Relaxed point defects in CuIn2AsTe2 (I-4m2)

Each is one defect in a periodic cell, named by the atoms that it adds and removes. Nearby atoms may have rearranged, and its site needn't be the most stable one. Unless it was free, the lattice is the bulk crystal's, which may come from another functional.

One interstitial As atom (As10Cu9In18Te18, charge -2, atomic moments summing to 0.6 μB), loosely relaxed in r2SCAN+rVV10:
55
Lattice="13.0676 0 0 0 13.0676 0 6.5338 6.5338 9.2536" pbc="T T T"
Cu 0.009 0.145 0.008
Cu 4.415 0.069 0.022
Cu 8.76 8.815 0.054
Te 11.031 8.736 1.246
Te 10.962 4.335 1.291
Te 6.574 4.385 1.331
Te 2.213 8.757 1.323
Te 6.484 8.779 1.267
Te 10.923 13.037 1.331
Te 2.234 4.392 1.366
Te 2.218 13.11 1.36
Te 6.594 13.117 1.386
In 10.864 15.195 3.049
In 6.547 2.239 3.144
In 15.263 6.596 3.115
In 10.775 10.824 3.076
In 6.576 10.888 3.117
In 15.213 10.912 3.132
In 6.734 6.535 3.156
In 15.236 15.28 3.152
As 9.082 7.775 3.428
In 10.849 5.945 3.571
As 4.395 6.607 4.512
As 4.357 10.931 4.591
As 13.007 10.893 4.582
As 8.737 15.221 4.603
As 4.359 15.326 4.642
As 13.039 15.274 4.62
As 13.171 6.499 4.664
As 8.682 10.85 4.711
In 9.528 4.437 5.574
As 7.493 5.932 5.771
In 8.699 8.367 6.029
In 8.701 13.055 6.038
In 4.361 4.474 6.118
In 4.379 8.726 6.094
In 13.044 8.707 6.09
In 4.326 13.102 6.097
In 13.045 13.063 6.09
In 13.148 17.414 6.198
Te 15.243 8.825 7.848
Te 6.539 13.178 7.839
Te 10.859 8.741 7.853
Te 6.534 8.883 7.901
Te 10.858 13.114 7.856
Te 15.221 13.191 7.883
Te 15.3 17.519 7.935
Te 6.516 17.564 7.899
Te 10.955 17.477 7.959
Cu 15.269 6.658 9.239
Cu 10.902 10.921 9.213
Cu 6.607 11.032 9.232
Cu 15.282 10.984 9.229
Cu 6.628 15.339 9.169
Cu 10.875 15.269 9.196

Te in place of one Cu atom (As9Cu8In18Te19, charge +1), loosely relaxed in r2SCAN+rVV10:
54
Lattice="13.0676 0 0 0 13.0676 0 6.5338 6.5338 9.2536" pbc="T T T"
Cu 13.08 4.65 0.04
Te 13.476 0.867 0.59
Te 2.208 4.312 1.303
Te 6.574 4.288 1.324
Te 10.912 4.37 1.341
Te 2.194 8.616 1.309
Te 6.582 8.642 1.317
Te 10.924 8.669 1.321
Te 6.768 13.017 1.347
Te 10.83 13.091 1.344
Te 2.835 12.852 1.823
In 15.195 6.449 3.097
In 6.505 6.466 3.088
In 10.828 6.518 3.142
In 6.541 10.8 3.086
In 10.894 10.793 3.114
In 6.505 15.198 3.122
In 15.154 15.253 3.146
In 10.823 2.237 3.165
In 15.211 10.588 3.266
As 4.323 6.379 4.558
As 8.653 6.492 4.631
As 13.027 6.496 4.605
As 4.394 10.783 4.623
As 8.719 10.903 4.59
As 4.323 15.202 4.585
As 13.003 15.207 4.64
As 8.662 15.267 4.644
As 13.014 10.851 4.662
In 17.285 8.541 5.992
In 12.996 4.326 6.11
In 12.944 8.641 6.129
In 8.673 8.693 6.056
In 4.305 13.011 6.06
In 13.015 13.038 6.145
In 8.666 13.068 6.106
In 4.371 17.289 6.109
In 8.607 17.407 6.191
Te 6.375 9.217 7.633
Te 15.183 8.791 7.824
Te 6.479 13.258 7.841
Te 15.216 17.399 7.82
Te 10.787 8.702 7.925
Te 10.834 13.073 7.889
Te 15.223 13.093 7.86
Te 10.849 17.421 7.901
Te 6.432 17.554 7.905
Cu 15.287 6.551 9.019
Cu 11.12 6.511 9.215
Cu 10.926 10.893 9.235
Cu 15.269 10.926 9.233
Cu 15.278 15.249 9.224
Cu 6.546 15.385 9.223
Cu 10.919 15.234 9.251

Te in place of one In atom (As9Cu9In17Te19, charge +1), relaxed in r2SCAN+rVV10:
54
Lattice="13.0676 0 0 0 13.0676 0 6.5338 6.5338 9.2536" pbc="T T T"
Cu 4.397 0.019 0.005
Cu 8.786 8.727 0.044
Cu 8.753 4.254 0.105
Te 2.253 4.377 1.309
Te 10.977 4.376 1.336
Te 2.232 8.705 1.347
Te 10.917 13.041 1.301
Te 2.216 13.053 1.334
Te 6.57 4.286 1.406
Te 6.595 8.682 1.384
Te 10.98 8.703 1.39
Te 6.577 13.031 1.36
In 10.733 2.173 3.013
In 2.181 2.181 3.07
In 6.509 6.488 3.14
In 10.853 6.512 3.146
In 15.224 6.518 3.125
In 2.21 10.896 3.121
In 6.485 10.866 3.142
In 10.774 10.901 3.089
In 6.459 15.169 3.17
As 12.952 15.39 4.39
As 4.331 6.521 4.624
As 8.688 6.516 4.635
As 13.049 6.551 4.615
As 13.009 10.835 4.556
As 8.67 10.872 4.643
As 8.668 15.244 4.626
As 4.338 10.896 4.673
As 4.287 15.214 4.666
Te 13.217 13.115 6.008
In 8.666 4.342 6.133
In 17.375 4.347 6.122
In 13.016 4.354 6.092
In 8.667 8.683 6.128
In 17.384 8.685 6.126
In 8.702 13.062 6.094
In 13.035 8.686 6.165
In 17.397 13.053 6.198
Te 10.852 8.74 7.901
Te 15.219 8.704 7.909
Te 6.498 8.758 7.894
Te 6.574 13.125 7.902
Te 10.91 13.095 7.906
Te 15.191 17.402 7.878
Te 6.49 17.466 7.89
Te 10.862 17.464 7.884
Te 15.419 13.003 8.182
Cu 6.569 6.566 9.233
Cu 6.599 10.93 9.224
Cu 10.963 10.923 9.236
Cu 6.58 15.287 9.25
Cu 10.944 15.253 9.239
Cu 15.255 19.567 9.225

Cu in place of one Te atom (As9Cu10In18Te17, charge -1), relaxed in r2SCAN+rVV10:
54
Lattice="13.0676 0 0 0 13.0676 0 6.5338 6.5338 9.2536" pbc="T T T"
Cu 0.039 0.048 0.014
Cu 4.409 0.062 0.02
Cu 4.39 4.349 0.046
Cu 0.038 4.38 0.006
Cu 8.742 0.187 0.057
Cu 8.703 4.393 0.175
Cu 6.752 8.257 0.734
Te 2.213 4.334 1.394
Te 10.954 4.353 1.41
Te 2.246 8.733 1.416
Te 6.581 12.939 1.362
Te 2.226 13.05 1.384
Te 10.948 13.067 1.395
Te 6.515 4.16 1.466
Te 11.001 8.772 1.466
In 6.327 10.212 2.58
In 6.602 6.687 2.765
In 2.251 6.512 3.168
In 10.892 6.524 3.188
In 15.318 10.906 3.244
In 6.457 15.03 3.222
In 10.861 15.226 3.177
In 15.288 15.219 3.168
In 10.835 10.948 3.276
As 4.509 6.576 4.526
As 8.514 10.838 4.481
As 4.53 10.933 4.543
As 8.653 6.54 4.567
As 13.109 6.585 4.645
As 13.08 15.249 4.65
As 13.089 10.947 4.696
As 8.691 15.171 4.675
As 4.312 15.14 4.76
In 4.408 4.369 6.023
In 4.349 8.761 6.032
In 8.672 4.331 6.082
In 13.085 4.378 6.102
In 8.668 8.743 6.062
In 8.574 12.929 6.121
In 13.062 8.754 6.181
In 13.005 13.111 6.218
In 17.081 12.891 6.326
Te 6.51 8.754 7.881
Te 10.835 8.759 7.875
Te 15.282 8.874 7.892
Te 6.431 13.106 7.924
Te 6.53 17.483 7.895
Te 10.915 17.494 7.901
Te 15.286 17.668 7.857
Te 10.805 13.087 7.955
Te 14.89 13.268 8.323
Cu 6.591 15.273 9.246
Cu 10.866 15.304 9.192
Cu 15.556 15.538 9.159

Cu in place of one Te atom (As9Cu10In18Te17, charge -3), loosely relaxed in r2SCAN+rVV10:
54
Lattice="13.0676 0 0 0 13.0676 0 6.5338 6.5338 9.2536" pbc="T T T"
Cu 0.037 0.019 0.016
Cu 4.413 0.09 0.034
Cu 8.758 0.268 0.026
Cu 0.039 4.375 0.006
Cu 4.425 4.337 0.093
Cu 8.708 4.551 0.099
Cu 8.647 9.248 0.367
Cu 6.546 8.104 0.589
Te 2.215 4.319 1.408
Te 10.947 4.393 1.42
Te 2.129 8.665 1.445
Te 2.233 13.04 1.406
Te 6.599 13.023 1.359
Te 10.956 13.092 1.423
Te 6.569 4.232 1.504
Te 10.95 8.817 1.461
In 6.909 10.113 2.244
In 6.133 6.828 2.727
In 15.173 6.467 3.232
In 10.734 6.582 3.2
In 2.524 10.849 3.213
In 6.435 15.097 3.221
In 15.311 15.213 3.208
In 10.846 15.264 3.202
In 11.003 10.958 3.322
As 4.954 10.694 4.217
As 8.444 6.574 4.5
As 8.659 10.88 4.493
As 4.312 6.42 4.645
As 12.962 6.594 4.691
As 13.3 10.989 4.677
As 8.676 15.205 4.706
As 13.077 15.274 4.675
As 4.314 14.999 4.798
In 4.437 8.736 5.929
In 8.703 8.736 6.03
In 8.641 4.41 6.064
In 4.322 17.275 6.084
In 13.059 4.39 6.174
In 13.131 8.808 6.179
In 17.012 12.497 6.193
In 8.634 12.955 6.168
In 13.148 13.128 6.267
Te 6.54 8.737 7.876
Te 10.869 8.774 7.858
Te 15.377 8.964 7.859
Te 6.406 13.062 7.865
Te 6.507 17.443 7.903
Te 10.855 17.49 7.943
Te 15.27 17.688 7.897
Te 10.894 13.082 7.977
Te 14.986 13.497 8.355
Cu 6.512 15.214 9.223
Cu 10.703 15.276 9.201

Cu in place of one Te atom (As9Cu10In18Te17, charge -2, atomic moments summing to 0.6 μB), loosely relaxed in r2SCAN+rVV10:
54
Lattice="13.0676 0 0 0 13.0676 0 6.5338 6.5338 9.2536" pbc="T T T"
Cu 0.037 0.026 0.017
Cu 4.418 0.079 0.032
Cu 8.753 0.259 0.022
Cu 0.042 4.375 0.009
Cu 4.423 4.333 0.087
Cu 8.722 4.54 0.078
Cu 8.595 9.204 0.377
Cu 6.505 8.04 0.583
Te 2.22 4.318 1.399
Te 10.949 4.389 1.411
Te 2.137 8.689 1.438
Te 2.233 13.048 1.394
Te 6.601 12.994 1.359
Te 10.952 13.088 1.413
Te 6.581 4.221 1.464
Te 10.906 8.814 1.471
In 6.772 10.083 2.301
In 6.355 6.732 2.822
In 15.215 6.474 3.203
In 10.794 6.563 3.197
In 2.474 10.876 3.216
In 6.437 15.085 3.224
In 15.299 15.214 3.193
In 10.85 15.26 3.184
In 10.981 10.969 3.317
As 4.883 10.761 4.273
As 8.637 10.882 4.493
As 4.366 6.468 4.613
As 8.537 6.572 4.553
As 13.013 6.589 4.68
As 13.267 10.98 4.68
As 8.679 15.203 4.688
As 13.073 15.271 4.661
As 4.309 15.05 4.784
In 4.431 8.758 5.952
In 8.618 4.376 6.081
In 8.698 8.765 6.058
In 4.316 17.319 6.089
In 13.048 4.382 6.155
In 13.12 8.795 6.174
In 17.07 12.599 6.203
In 8.62 12.966 6.155
In 13.143 13.129 6.245
Te 6.536 8.742 7.883
Te 10.875 8.771 7.867
Te 15.363 8.945 7.855
Te 6.424 13.075 7.887
Te 6.488 17.452 7.91
Te 10.844 17.5 7.921
Te 15.236 17.667 7.917
Te 10.911 13.071 7.976
Te 15.017 13.47 8.313
Cu 19.556 15.226 9.242
Cu 10.682 15.279 9.152

Cu in place of one As atom (As8Cu10In18Te18, charge +2), relaxed in r2SCAN+rVV10:
54
Lattice="13.0676 0 0 0 13.0676 0 6.5338 6.5338 9.2536" pbc="T T T"
Cu 4.418 0.078 0.05
Cu 12.957 0.084 0.029
Cu 8.792 4.397 0.005
Cu 0.022 8.767 0.014
Cu 4.387 4.213 0.124
Te 2.145 4.378 1.32
Te 2.255 8.683 1.266
Te 6.541 8.678 1.259
Te 10.912 8.716 1.346
Te 2.159 12.969 1.26
Te 6.621 4.314 1.363
Te 6.613 13.035 1.354
Te 10.934 4.261 1.49
Te 10.917 13.188 1.537
In 2.837 2.122 2.72
In 6.52 6.537 3.073
In 10.852 6.541 3.109
In 2.204 6.56 3.105
In 6.525 10.808 3.079
In 15.239 10.813 3.094
In 10.866 10.878 3.122
In 6.701 15.197 3.133
In 11.099 15.264 3.521
As 13.07 6.532 4.561
As 4.367 6.555 4.589
As 8.673 6.552 4.596
As 4.353 10.867 4.565
As 8.678 10.859 4.598
As 13.069 10.873 4.591
As 4.513 15.246 4.679
As 8.759 15.236 4.79
In 13.022 4.321 6.005
In 13.032 13.077 6.035
In 8.526 4.426 6.138
In 17.36 4.414 6.109
In 4.334 8.716 6.097
In 8.627 8.702 6.104
In 13.075 8.685 6.131
In 4.314 12.992 6.098
In 8.55 12.97 6.157
Cu 11.491 15.23 6.316
Te 10.857 8.72 7.834
Te 10.821 17.494 7.817
Te 6.482 8.771 7.895
Te 15.256 8.763 7.891
Te 10.839 12.97 7.855
Te 6.42 13.12 7.949
Te 15.201 13.119 7.865
Te 15.179 17.454 7.861
Te 6.413 17.504 7.958
Cu 10.931 15.229 9.009
Cu 15.309 6.574 9.242
Cu 15.285 15.273 9.224
Cu 19.519 10.925 9.252

Cu in place of one As atom (As8Cu10In18Te18, charge -2), loosely relaxed in r2SCAN+rVV10:
54
Lattice="13.0676 0 0 0 13.0676 0 6.5338 6.5338 9.2536" pbc="T T T"
Cu 13.081 0.054 0.04
Cu 8.786 4.411 0.016
Cu 13.049 4.435 0.047
Cu 4.363 0.088 0.095
Cu 4.387 4.265 0.165
Te 2.299 8.712 1.283
Te 6.571 8.685 1.28
Te 10.957 8.656 1.32
Te 2.18 4.311 1.395
Te 6.623 4.321 1.407
Te 6.582 13.091 1.396
Te 10.907 13.104 1.404
Te 2.208 13.162 1.41
Te 10.969 4.21 1.507
In 15.21 10.904 3.043
In 6.504 6.544 3.125
In 10.954 6.499 3.137
In 15.187 6.544 3.086
In 6.519 10.842 3.092
In 10.919 10.857 3.076
In 6.538 15.222 3.271
In 14.668 15.28 3.435
In 11.579 15.016 3.519
As 4.208 15.244 4.541
As 4.321 6.497 4.614
As 8.718 6.525 4.591
As 4.334 10.881 4.588
As 8.717 10.861 4.586
As 13.073 10.92 4.616
As 8.938 15.227 4.559
As 13.083 6.472 4.68
In 13.228 16.951 5.747
In 12.96 13.353 5.773
In 8.716 4.319 6.109
In 4.34 8.689 6.087
In 8.679 8.686 6.11
In 13.057 8.696 6.069
In 4.317 13.098 6.063
In 8.677 13.066 6.086
In 17.382 17.347 6.143
Cu 11.196 15.29 6.305
Te 15.139 13.124 7.777
Te 10.946 17.592 7.821
Te 6.505 8.785 7.893
Te 10.89 8.755 7.874
Te 15.24 8.78 7.883
Te 10.894 12.964 7.862
Te 6.491 13.117 7.863
Te 6.536 17.503 7.877
Te 15.206 17.484 7.899
Cu 10.945 15.279 8.973
Cu 15.262 6.582 9.245
Cu 6.615 15.299 9.221
Cu 15.321 15.255 9.181

Cu in place of one As atom (As8Cu10In18Te18, charge -4), relaxed in r2SCAN+rVV10:
54
Lattice="13.0676 0 0 0 13.0676 0 6.5338 6.5338 9.2536" pbc="T T T"
Cu 4.375 0.029 0.036
Cu 8.757 0.08 0.037
Cu 4.366 4.299 0.036
Cu 13.071 4.418 0.024
Cu 13.063 0.046 0.053
Cu 8.777 4.336 0.082
Te 2.205 4.286 1.343
Te 2.294 8.699 1.294
Te 6.571 8.69 1.306
Te 6.552 4.295 1.38
Te 10.973 8.732 1.378
Te 2.219 13.11 1.378
Te 6.565 13.074 1.389
Te 10.956 4.243 1.465
Te 10.909 13.157 1.463
In 6.492 6.51 3.113
In 10.951 6.495 3.104
In 15.155 6.488 3.052
In 6.491 10.854 3.122
In 10.95 10.925 3.145
In 15.148 10.885 3.074
In 6.408 15.22 3.272
In 14.531 15.199 3.393
In 11.461 15.207 3.594
As 4.097 15.22 4.525
As 8.769 15.221 4.48
As 4.297 6.479 4.599
As 8.708 6.505 4.577
As 4.299 10.896 4.616
As 8.703 10.88 4.601
As 13.068 6.428 4.674
As 13.072 10.997 4.717
In 13.412 13.57 5.72
In 13.366 16.886 5.674
In 13.049 8.693 5.99
In 4.304 8.677 6.08
In 8.668 8.677 6.089
In 8.699 13.117 6.078
In 17.35 13.122 6.124
In 8.692 17.332 6.078
In 17.353 17.317 6.128
Cu 11.506 15.249 6.452
Te 10.96 12.99 7.744
Te 10.887 8.714 7.835
Te 10.937 17.527 7.762
Te 6.489 8.77 7.878
Te 15.199 8.764 7.867
Te 6.516 13.121 7.855
Te 6.516 17.51 7.86
Te 15.222 17.52 7.93
Te 15.264 13.077 7.985
Cu 10.941 15.242 9.019
Cu 6.598 15.304 9.221
Cu 15.328 15.31 9.236

Cu in place of one As atom (As8Cu10In18Te18, charge -1, atomic moments summing to 0.6 μB), loosely relaxed in r2SCAN+rVV10:
54
Lattice="13.0676 0 0 0 13.0676 0 6.5338 6.5338 9.2536" pbc="T T T"
Cu 8.745 0.036 0
Cu 13.063 0.045 0.022
Cu 8.786 4.395 0.019
Cu 13.064 4.444 0.031
Cu 4.396 0.113 0.1
Cu 4.391 4.254 0.164
Te 2.285 8.693 1.288
Te 6.574 8.686 1.278
Te 10.973 8.693 1.327
Te 2.179 4.277 1.387
Te 6.625 4.316 1.401
Te 2.211 13.102 1.358
Te 6.602 13.076 1.398
Te 10.937 13.144 1.445
Te 10.973 4.248 1.474
In 6.517 6.541 3.114
In 10.937 6.522 3.121
In 15.224 6.509 3.067
In 6.514 10.83 3.099
In 10.915 10.878 3.097
In 15.216 10.88 3.052
In 6.524 15.217 3.253
In 14.674 15.169 3.353
In 11.559 15.155 3.509
As 4.186 15.231 4.527
As 4.337 6.501 4.603
As 8.72 6.526 4.59
As 13.094 6.475 4.636
As 4.332 10.88 4.592
As 8.711 10.861 4.587
As 13.081 10.917 4.622
As 8.932 15.231 4.561
In 13.093 17.061 5.845
In 13.029 13.315 5.853
In 8.692 4.322 6.098
In 4.343 8.688 6.083
In 8.665 8.687 6.104
In 13.057 8.682 6.089
In 4.326 13.095 6.064
In 8.67 13.064 6.075
In 4.31 17.347 6.104
Cu 11.226 15.265 6.331
Te 15.183 13.122 7.827
Te 6.504 8.785 7.892
Te 10.88 8.758 7.866
Te 15.245 8.766 7.882
Te 10.892 12.978 7.854
Te 6.501 13.129 7.864
Te 6.509 17.5 7.866
Te 15.195 17.47 7.869
Te 10.892 17.591 7.865
Cu 10.939 15.27 9.006
Cu 6.614 15.31 9.215
Cu 15.331 15.273 9.204

Cu in place of one As atom (As8Cu10In18Te18, charge -3, atomic moments summing to 0.7 μB), relaxed in r2SCAN+rVV10:
54
Lattice="13.0676 0 0 0 13.0676 0 6.5338 6.5338 9.2536" pbc="T T T"
Cu 4.365 0.052 0.041
Cu 8.752 0.07 0.027
Cu 8.772 4.378 0.035
Cu 13.056 4.418 0.035
Cu 13.065 0.051 0.059
Cu 4.357 4.299 0.086
Te 2.303 8.697 1.281
Te 6.579 8.683 1.302
Te 2.18 4.271 1.377
Te 6.574 4.309 1.379
Te 10.972 8.709 1.362
Te 2.218 13.118 1.384
Te 6.566 13.07 1.376
Te 10.945 4.249 1.469
Te 10.908 13.153 1.461
In 6.494 6.517 3.119
In 10.943 6.507 3.126
In 15.172 6.505 3.056
In 6.498 10.848 3.112
In 10.931 10.906 3.126
In 15.171 10.88 3.057
In 6.445 15.212 3.24
In 14.61 15.196 3.427
In 11.431 15.158 3.595
As 4.162 15.224 4.538
As 8.78 15.224 4.515
As 4.303 6.481 4.604
As 8.705 6.508 4.589
As 4.31 10.885 4.604
As 8.701 10.876 4.6
As 13.079 6.451 4.668
As 13.075 10.956 4.673
In 13.255 13.504 5.663
In 13.34 16.927 5.684
In 13.054 8.691 6.034
In 4.319 8.676 6.08
In 8.668 8.681 6.096
In 4.32 13.105 6.1
In 8.695 13.097 6.089
In 8.687 17.349 6.098
In 17.365 17.327 6.138
Cu 11.462 15.276 6.454
Te 10.883 8.741 7.85
Te 10.961 12.986 7.767
Te 10.937 17.548 7.776
Te 6.493 8.77 7.884
Te 15.22 8.767 7.874
Te 6.516 13.114 7.872
Te 15.214 13.109 7.883
Te 6.513 17.511 7.878
Te 15.221 17.505 7.929
Cu 10.955 15.253 9.018
Cu 6.606 15.304 9.222
Cu 15.336 15.285 9.222

Cu in place of one In atom (As9Cu10In17Te18, charge -2), relaxed in r2SCAN+rVV10:
54
Lattice="13.0676 0 0 0 13.0676 0 6.5338 6.5338 9.2536" pbc="T T T"
Cu 0.032 0.028 0.015
Cu 0.037 8.737 0.01
Te 2.245 4.325 1.342
Te 2.249 8.699 1.348
Te 6.572 8.683 1.344
Te 6.583 4.311 1.354
Te 10.94 4.319 1.363
Te 10.922 8.704 1.359
Te 2.223 13.035 1.382
Te 6.574 13.028 1.36
Te 10.92 13.031 1.368
In 6.517 6.495 3.116
In 10.895 6.51 3.115
In 15.208 6.505 3.105
In 6.506 10.838 3.147
In 6.511 15.204 3.146
In 15.096 10.841 3.194
In 10.984 10.858 3.199
In 10.965 15.203 3.177
In 15.124 15.224 3.171
As 4.337 6.517 4.618
As 8.706 6.524 4.619
As 13.056 6.548 4.645
As 4.31 10.892 4.615
As 8.718 10.899 4.607
As 4.315 15.205 4.612
As 8.718 15.213 4.608
As 13.041 11.142 4.823
As 13.045 15.029 4.766
In 13.033 4.259 6.03
In 4.317 4.312 6.104
In 8.689 4.318 6.105
In 4.318 8.713 6.108
In 8.694 8.722 6.106
In 13.037 8.816 6.052
In 17.32 13.045 6.181
In 8.766 13.052 6.172
Cu 13.069 13.1 6.185
Te 11.031 13.102 7.763
Te 15.086 13.086 7.811
Te 15.211 8.748 7.884
Te 6.513 8.75 7.883
Te 10.876 8.757 7.883
Te 6.52 13.112 7.873
Te 15.202 17.441 7.868
Te 6.509 17.465 7.88
Te 10.88 17.464 7.87
Cu 15.275 6.544 9.231
Cu 10.913 6.562 9.245
Cu 10.934 10.97 9.201
Cu 15.284 10.95 9.223
Cu 10.926 15.228 9.187
Cu 15.266 15.215 9.208
Cu 6.576 10.929 9.251

Cu in place of one In atom (As9Cu10In17Te18, charge -1, atomic moments summing to 0.8 μB), relaxed in r2SCAN+rVV10:
54
Lattice="13.0676 0 0 0 13.0676 0 6.5338 6.5338 9.2536" pbc="T T T"
Cu 0.032 0.03 0.014
Cu 0.039 8.74 0.008
Te 2.236 4.324 1.344
Te 2.247 8.701 1.346
Te 6.581 8.687 1.339
Te 6.583 4.323 1.351
Te 10.939 4.322 1.365
Te 10.931 8.712 1.364
Te 2.224 13.031 1.375
Te 6.576 13.031 1.354
Te 10.925 13.033 1.367
In 6.51 6.502 3.119
In 10.885 6.513 3.12
In 15.204 6.507 3.104
In 6.5 10.838 3.144
In 6.51 15.197 3.141
In 15.096 10.84 3.19
In 10.973 10.86 3.205
In 10.95 15.187 3.183
In 15.135 15.21 3.165
As 4.332 6.515 4.616
As 8.7 6.522 4.621
As 13.053 6.543 4.642
As 4.309 10.886 4.61
As 8.712 10.894 4.607
As 4.32 15.207 4.61
As 8.715 15.211 4.616
As 13.044 11.137 4.819
As 13.057 15.039 4.766
In 13.034 17.331 6.044
In 4.32 4.312 6.105
In 8.683 4.319 6.108
In 4.323 8.706 6.105
In 8.686 8.716 6.108
In 13.03 8.806 6.054
In 8.759 13.038 6.172
In 17.334 13.038 6.164
Cu 13.062 13.101 6.175
Te 11.041 13.106 7.766
Te 15.094 13.101 7.803
Te 6.512 8.751 7.886
Te 10.875 8.76 7.884
Te 15.215 8.753 7.882
Te 6.52 13.113 7.879
Te 15.21 17.449 7.874
Te 6.508 17.468 7.884
Te 10.878 17.462 7.873
Cu 15.276 6.55 9.236
Cu 10.913 6.56 9.244
Cu 10.929 10.969 9.208
Cu 15.283 10.951 9.222
Cu 10.929 15.225 9.193
Cu 15.286 15.219 9.205
Cu 6.57 10.931 9.251

In in place of one Te atom (As9Cu9In19Te17, charge +1), relaxed in r2SCAN+rVV10:
54
Lattice="13.0676 0 0 0 13.0676 0 6.5338 6.5338 9.2536" pbc="T T T"
Cu 0.025 0.018 0.027
Cu 0.057 4.385 0.006
Cu 0.038 8.733 0.001
Cu 4.443 4.4 0.092
Cu 8.715 4.399 0.093
Cu 4.41 13.078 0.071
Cu 8.677 13.097 0.104
In 6.601 8.398 0.524
Te 2.234 4.341 1.378
Te 10.956 4.34 1.362
Te 2.241 8.681 1.394
Te 10.914 8.678 1.363
Te 6.544 12.837 1.446
Te 2.21 13.006 1.38
Te 10.924 13.008 1.37
Te 6.588 4.49 1.481
In 6.431 10.251 3.02
In 10.876 6.483 3.145
In 6.54 15.153 3.076
In 10.892 15.203 3.102
In 15.265 15.201 3.115
In 15.253 6.482 3.17
In 6.518 6.771 3.239
In 10.82 10.848 3.174
In 15.241 10.856 3.193
As 13.062 6.544 4.639
As 4.371 10.824 4.63
As 8.62 10.808 4.592
As 13.033 10.819 4.629
As 4.383 15.214 4.597
As 8.714 15.216 4.587
As 13.077 15.219 4.594
As 4.333 6.567 4.701
As 8.738 6.591 4.683
In 8.612 13 6.034
In 4.373 4.302 6.094
In 8.627 4.317 6.068
In 13.052 4.326 6.062
In 4.414 13.004 6.057
In 13.053 13.025 6.051
In 8.735 8.748 6.222
In 13.037 8.683 6.191
In 17.335 8.731 6.226
Te 10.854 13.004 7.81
Te 15.27 13.003 7.795
Te 6.51 8.741 7.935
Te 6.532 13.107 7.905
Te 6.52 17.462 7.907
Te 10.872 17.519 7.854
Te 15.225 17.524 7.868
Te 10.908 8.754 8.01
Te 15.174 8.753 8.013
Cu 10.607 15.248 8.909
Cu 15.565 15.245 8.906

In in place of one Te atom (As9Cu9In19Te17, charge -1), relaxed in r2SCAN+rVV10:
54
Lattice="13.0676 0 0 0 13.0676 0 6.5338 6.5338 9.2536" pbc="T T T"
Cu 0.029 0.03 0.021
Cu 0.042 4.362 0.025
Cu 0.044 8.715 0.037
Cu 4.407 0.098 0.079
Cu 8.717 0.124 0.089
Cu 4.422 4.358 0.1
Cu 8.71 4.413 0.098
In 6.655 8.567 0.756
Te 2.223 4.333 1.407
Te 10.942 4.341 1.395
Te 2.247 8.689 1.429
Te 10.92 8.712 1.4
Te 2.215 13.045 1.4
Te 6.565 13.04 1.435
Te 10.938 13.049 1.4
Te 6.57 4.302 1.486
In 6.564 10.496 2.847
In 6.293 6.788 2.911
In 10.781 6.504 3.183
In 15.233 6.481 3.216
In 10.872 10.885 3.214
In 15.312 10.884 3.215
In 6.542 15.179 3.178
In 10.866 15.225 3.167
In 15.292 15.217 3.18
As 8.542 6.539 4.552
As 13.007 6.56 4.638
As 4.492 10.829 4.566
As 8.647 10.845 4.591
As 13.079 15.247 4.642
As 4.342 6.481 4.677
As 13.094 10.885 4.663
As 4.378 15.174 4.698
As 8.721 15.211 4.696
In 8.644 4.387 6.079
In 13.069 4.365 6.114
In 8.686 8.674 6.099
In 17.371 8.695 6.112
In 4.328 12.921 6.13
In 8.67 12.977 6.126
In 13.081 13.072 6.146
In 4.369 17.376 6.129
In 13.045 8.71 6.188
Te 6.506 8.741 7.899
Te 10.842 8.777 7.917
Te 15.235 8.817 7.936
Te 10.891 13.049 7.915
Te 6.523 13.088 7.93
Te 15.248 13.122 7.941
Te 6.535 17.447 7.935
Te 10.868 17.582 7.876
Te 15.266 17.615 7.867
Cu 10.614 15.321 8.934
Cu 15.52 15.395 9.008

In in place of one Te atom (As9Cu9In19Te17, charge -3), relaxed in r2SCAN+rVV10:
54
Lattice="13.0676 0 0 0 13.0676 0 6.5338 6.5338 9.2536" pbc="T T T"
Cu 13.033 0.023 0.026
Cu 8.663 0.059 0.036
Cu 8.767 4.374 0.051
Cu 4.471 4.533 0.171
Cu 4.458 9.256 0.365
In 6.897 8.271 0.748
Te 6.463 13.056 1.344
Te 10.987 4.314 1.381
Te 2.226 4.38 1.433
Te 11.099 8.661 1.35
Te 10.864 13.03 1.405
Te 2.147 13.097 1.423
Te 6.649 4.266 1.498
Te 2.199 8.798 1.486
In 5.985 10.331 2.431
In 6.567 6.728 3.025
In 10.844 6.498 3.156
In 15.268 6.562 3.22
In 10.544 10.795 3.165
In 6.625 15.131 3.192
In 10.798 15.22 3.194
In 15.249 15.254 3.221
In 15.052 10.958 3.314
As 8.134 10.7 4.225
As 4.324 10.849 4.515
As 4.417 6.503 4.623
As 8.691 6.436 4.657
As 13.043 6.565 4.673
As 12.797 10.965 4.705
As 4.401 15.208 4.658
As 13.03 15.246 4.689
As 8.724 15.018 4.784
In 8.567 8.745 5.94
In 4.354 4.342 6.113
In 17.338 8.709 6.068
In 9.185 12.528 6.1
In 4.526 12.953 6.073
In 8.691 17.295 6.084
In 13.035 4.367 6.173
In 12.938 8.758 6.179
In 13.004 13.101 6.293
Te 15.406 13.029 7.815
Te 6.736 13.057 7.796
Te 6.47 8.731 7.87
Te 15.186 8.768 7.885
Te 10.705 9.006 7.872
Te 6.536 17.45 7.904
Te 15.272 17.49 7.892
Te 10.831 17.695 7.905
Te 11.158 13.471 8.395
Cu 15.667 15.258 9.023
Cu 6.606 10.919 9.221
Cu 6.692 15.209 9.166
Cu 10.831 6.833 9.251
